Relaxed point defects in Sr3AgSn3 (C2/m)

Each is one defect in a periodic cell, named by the atoms that it adds and removes. Nearby atoms may have rearranged, and its site needn't be the most stable one. Unless it was free, the lattice is the bulk crystal's, which may come from another functional.

One Sn vacancy (Ag8Sn23Sr24), relaxed in r2SCAN:
55
Lattice="0 9.9174 0 11.8756 0 -0.0277 17.4592 19.8348 -15.1057" pbc="T T T"
Sn 24.268 19.835 -13.965
Sn 18.36 22.3 -13.955
Sn 24.301 24.794 -13.961
Sn 18.36 27.287 -13.955
Sr 27.715 19.835 -13.938
Sr 21.774 22.317 -13.908
Sr 27.731 24.794 -13.921
Sr 21.774 27.271 -13.908
Sr 25 17.369 -11.654
Sr 25 22.301 -11.654
Sn 16.593 17.389 -11.593
Sn 22.508 19.835 -11.571
Sn 16.593 22.281 -11.593
Sr 19.063 24.794 -11.623
Sn 22.546 24.794 -11.585
Sr 19.051 19.835 -11.533
Sr 21.83 12.42 -9.274
Sr 15.736 14.876 -9.278
Sr 21.83 17.332 -9.274
Sr 15.739 19.835 -9.267
Ag 12.323 14.876 -9.186
Ag 18.026 12.563 -9.148
Ag 18.026 17.189 -9.148
Ag 12.237 19.835 -9.147
Sn 13.334 12.388 -8.207
Sn 19.346 14.876 -8.212
Sn 13.334 17.364 -8.207
Sn 9.917 9.917 -6.978
Sn 16.01 12.376 -6.93
Sn 10.045 14.876 -6.875
Sn 16.01 17.376 -6.93
Ag 11.075 12.367 -5.962
Ag 11.075 17.385 -5.962
Sr 13.387 9.917 -5.855
Sr 7.497 12.305 -5.918
Sr 13.469 14.876 -5.86
Ag 16.982 14.876 -5.928
Sr 7.497 17.447 -5.918
Ag 16.794 9.917 -5.767
Sn 6.778 4.959 -3.564
Sr 10.207 9.917 -3.563
Sr 10.224 4.959 -3.505
Sr 4.287 7.414 -3.477
Sn 12.691 7.435 -3.545
Sn 6.756 9.917 -3.523
Sr 4.287 12.421 -3.477
Sn 12.691 12.4 -3.545
Sr 7.524 2.479 -1.219
Sn 10.948 2.477 -1.172
Sr 1.587 4.959 -1.196
Sn 5.031 4.959 -1.164
Sr 7.524 7.438 -1.219
Sn 10.948 7.441 -1.172
Sr 1.581 9.917 -1.214
Sn 4.997 9.917 -1.158
